Relaxed structures from a DFT study of these cases:
- Cu (Fm-3m)
- pseudomorphic Cu on fcc Co(100)

They can include metastable forms and reference structures, such as a clean host or a free molecule. Learned potentials proposed many of the starting structures, and made any amorphous part.

A clean slab (Co9, net moment 16.7 μB), relaxed in r2SCAN+rVV10 with the first 2 atoms held:
9
Lattice="2.4772 0 0 0 2.4772 0 0 0 36" pbc="T T F"
Co 0 0 2
Co 1.239 1.239 3.752
Co 0 0 5.506
Co 1.239 1.239 7.259
Co 0 0 9.008
Co 1.239 1.239 10.758
Co 0 0 12.511
Co 1.239 1.239 14.27
Co 0 0 15.975

Whole layers (Co9Cu, net moment 16.6 μB), relaxed in r2SCAN+rVV10 with the first 2 atoms held:
10
Lattice="2.4772 0 0 0 2.4772 0 0 0 36" pbc="T T F"
Co 0 0 2
Co 1.239 1.239 3.752
Co 0 0 5.506
Co 1.239 1.239 7.259
Co 0 0 9.008
Co 1.239 1.239 10.757
Co 0 0 12.511
Co 1.239 1.239 14.254
Co 0 0 15.98
Cu 1.239 1.239 17.766

A clean slab (Co9, net moment 14.9 μB), relaxed in PBEsol with the first 2 atoms held:
9
Lattice="2.4512 0 0 0 2.4512 0 0 0 35.6227" pbc="T T F"
Co 0 0 1.979
Co 1.226 1.226 3.712
Co 0 0 5.453
Co 1.226 1.226 7.184
Co 0 0 8.917
Co 1.226 1.226 10.651
Co 0 0 12.379
Co 1.226 1.226 14.135
Co 0 0 15.801

Whole layers (Co9Cu, net moment 14.7 μB), relaxed in PBEsol with the first 2 atoms held:
10
Lattice="2.4512 0 0 0 2.4512 0 0 0 35.6227" pbc="T T F"
Co 0 0 1.979
Co 1.226 1.226 3.712
Co 0 0 5.452
Co 1.226 1.226 7.182
Co 0 0 8.916
Co 1.226 1.226 10.649
Co 0 0 12.379
Co 1.226 1.226 14.12
Co 0 0 15.824
Cu 1.226 1.226 17.602

A clean slab (Co9, net moment 15 μB), relaxed in rev-vdW-DF2 with the first 2 atoms held:
9
Lattice="2.473 0 0 0 2.473 0 0 0 35.9384" pbc="T T F"
Co 0 0 1.997
Co 1.236 1.236 3.745
Co 0 0 5.501
Co 1.236 1.236 7.248
Co 0 0 8.995
Co 1.236 1.236 10.744
Co 0 0 12.487
Co 1.236 1.236 14.258
Co 0 0 15.943

Whole layers (Co9Cu, net moment 14.8 μB), relaxed in rev-vdW-DF2 with the first 2 atoms held:
10
Lattice="2.473 0 0 0 2.473 0 0 0 35.9384" pbc="T T F"
Co 0 0 1.997
Co 1.236 1.236 3.745
Co 0 0 5.502
Co 1.236 1.236 7.248
Co 0 0 8.997
Co 1.236 1.236 10.745
Co 0 0 12.492
Co 1.236 1.236 14.247
Co 0 0 15.967
Cu 1.236 1.236 17.778

A clean slab (Co9, net moment 15.7 μB), relaxed in RPBE with the first 2 atoms held:
9
Lattice="2.5149 0 0 0 2.5149 0 0 0 36.5476" pbc="T T F"
Co 0 0 2.03
Co 1.257 1.257 3.809
Co 0 0 5.595
Co 1.257 1.257 7.372
Co 0 0 9.147
Co 1.257 1.257 10.924
Co 0 0 12.696
Co 1.257 1.257 14.499
Co 0 0 16.201

Whole layers (Co9Cu, net moment 15.4 μB), relaxed in RPBE with the first 2 atoms held:
10
Lattice="2.5149 0 0 0 2.5149 0 0 0 36.5476" pbc="T T F"
Co 0 0 2.03
Co 1.257 1.257 3.809
Co 0 0 5.594
Co 1.257 1.257 7.371
Co 0 0 9.149
Co 1.257 1.257 10.923
Co 0 0 12.702
Co 1.257 1.257 14.482
Co 0 0 16.232
Cu 1.257 1.257 18.07

Whole layers (Co9Cu2, net moment 16.6 μB), relaxed in r2SCAN+rVV10 with the first 2 atoms held:
11
Lattice="2.4772 0 0 0 2.4772 0 0 0 36" pbc="T T F"
Co 0 0 2
Co 1.239 1.239 3.752
Co 0 0 5.505
Co 1.239 1.239 7.257
Co 0 0 9.006
Co 1.239 1.239 10.754
Co 0 0 12.508
Co 1.239 1.239 14.258
Co 0 0 15.985
Cu 1.239 1.239 17.834
Cu 0 0 19.605

Whole layers (Co9Cu2, net moment 14.7 μB), relaxed in PBEsol with the first 2 atoms held:
11
Lattice="2.4512 0 0 0 2.4512 0 0 0 35.6227" pbc="T T F"
Co 0 0 1.979
Co 1.226 1.226 3.712
Co 0 0 5.453
Co 1.225 1.225 7.184
Co 2.451 2.451 8.917
Co 1.225 1.225 10.652
Co 2.451 2.451 12.381
Co 1.225 1.225 14.125
Co 2.451 2.451 15.823
Cu 1.225 1.225 17.667
Cu 2.45 2.45 19.468

Whole layers (Co9Cu2, net moment 14.8 μB), relaxed in rev-vdW-DF2 with the first 2 atoms held:
11
Lattice="2.473 0 0 0 2.473 0 0 0 35.9384" pbc="T T F"
Co 0 0 1.997
Co 1.236 1.236 3.745
Co 0 0 5.502
Co 1.236 1.236 7.25
Co 0 0 8.999
Co 1.236 1.236 10.749
Co 0 0 12.495
Co 1.236 1.236 14.253
Co 0 0 15.968
Cu 1.236 1.236 17.837
Cu 0 0 19.675

Whole layers (Co9Cu2, net moment 15.5 μB), relaxed in RPBE with the first 2 atoms held:
11
Lattice="2.5149 0 0 0 2.5149 0 0 0 36.5476" pbc="T T F"
Co 0 0 2.03
Co 1.257 1.257 3.809
Co 0 0 5.596
Co 1.258 1.258 7.374
Co 0 0 9.152
Co 1.258 1.258 10.929
Co 0 0 12.706
Co 1.258 1.258 14.491
Co 0 0 16.236
Cu 1.258 1.258 18.143
Cu 0 0 20.008

Whole layers (Co9Cu3, net moment 16.6 μB), relaxed in r2SCAN+rVV10 with the first 2 atoms held:
12
Lattice="2.4772 0 0 0 2.4772 0 0 0 36" pbc="T T F"
Co 0 0 2
Co 1.239 1.239 3.752
Co 0 0 5.506
Co 1.239 1.239 7.259
Co 0 0 9.008
Co 1.239 1.239 10.758
Co 0 0 12.512
Co 1.239 1.239 14.261
Co 0 0 15.986
Cu 1.239 1.239 17.825
Cu 0 0 19.649
Cu 1.239 1.239 21.421

Whole layers (Co9Cu3, net moment 14.7 μB), relaxed in PBEsol with the first 2 atoms held:
12
Lattice="2.4512 0 0 0 2.4512 0 0 0 35.6227" pbc="T T F"
Co 0 0 1.979
Co 1.226 1.226 3.712
Co 0 0 5.453
Co 1.226 1.226 7.184
Co 0 0 8.918
Co 1.226 1.226 10.652
Co 0 0 12.381
Co 1.226 1.226 14.126
Co 0 0 15.825
Cu 1.226 1.226 17.66
Cu 0 0 19.513
Cu 1.226 1.226 21.309

Whole layers (Co9Cu3, net moment 14.8 μB), relaxed in rev-vdW-DF2 with the first 2 atoms held:
12
Lattice="2.473 0 0 0 2.473 0 0 0 35.9384" pbc="T T F"
Co 0 0 1.997
Co 1.236 1.236 3.745
Co 0 0 5.503
Co 1.236 1.236 7.25
Co 0 0 9
Co 1.236 1.236 10.75
Co 0 0 12.496
Co 1.236 1.236 14.256
Co 0 0 15.972
Cu 1.236 1.236 17.834
Cu 0 0 19.716
Cu 1.236 1.236 21.551

Whole layers (Co9Cu3, net moment 15.4 μB), relaxed in RPBE with the first 2 atoms held:
12
Lattice="2.5149 0 0 0 2.5149 0 0 0 36.5476" pbc="T T F"
Co 0 0 2.03
Co 1.257 1.257 3.809
Co 0 0 5.594
Co 1.257 1.257 7.371
Co 0 0 9.147
Co 1.257 1.257 10.923
Co 0 0 12.699
Co 1.257 1.257 14.484
Co 0 0 16.227
Cu 1.257 1.257 18.127
Cu 0 0 20.043
Cu 1.257 1.257 21.903

Whole layers (Co9Cu, net moment 16.7 μB), relaxed in r2SCAN+rVV10 with the first 2 atoms held:
10
Lattice="2.4772 0 0 0 2.4772 0 0 0 36" pbc="T T F"
Co 0 0 2
Co 1.239 1.239 3.752
Co 0 0 5.505
Co 1.238 1.239 7.26
Co 0 0 9.005
Co 1.238 1.239 10.761
Co 0.001 2.477 12.51
Co 1.237 1.24 14.237
Cu 0.003 2.474 16.085
Co 1.266 1.211 17.899

Whole layers (Co9Cu, net moment 14.9 μB), relaxed in PBEsol with the first 2 atoms held:
10
Lattice="2.4512 0 0 0 2.4512 0 0 0 35.6227" pbc="T T F"
Co 0 0 1.979
Co 1.226 1.226 3.712
Co 0 0 5.454
Co 1.226 1.226 7.182
Co 0 0 8.917
Co 1.225 1.226 10.644
Co 2.451 0 12.389
Co 1.225 1.226 14.082
Cu 2.451 0 15.927
Co 1.225 1.226 17.732

Whole layers (Co9Cu, net moment 15 μB), relaxed in rev-vdW-DF2 with the first 2 atoms held:
10
Lattice="2.473 0 0 0 2.473 0 0 0 35.9384" pbc="T T F"
Co 0 0 1.997
Co 1.236 1.236 3.745
Co 0 0 5.503
Co 1.236 1.237 7.248
Co 2.472 0.001 8.999
Co 1.236 1.237 10.742
Co 2.472 0.001 12.502
Co 1.235 1.238 14.211
Cu 2.472 0.001 16.082
Co 1.235 1.238 17.918

Whole layers (Co9Cu, net moment 15.6 μB), relaxed in RPBE with the first 2 atoms held:
10
Lattice="2.5149 0 0 0 2.5149 0 0 0 36.5476" pbc="T T F"
Co 0 0 2.03
Co 1.257 1.257 3.809
Co 0 0 5.595
Co 1.258 1.257 7.371
Co 0 2.514 9.147
Co 1.258 1.257 10.922
Co 0 2.514 12.705
Co 1.258 1.257 14.445
Cu 0.001 2.514 16.354
Co 1.258 1.257 18.218
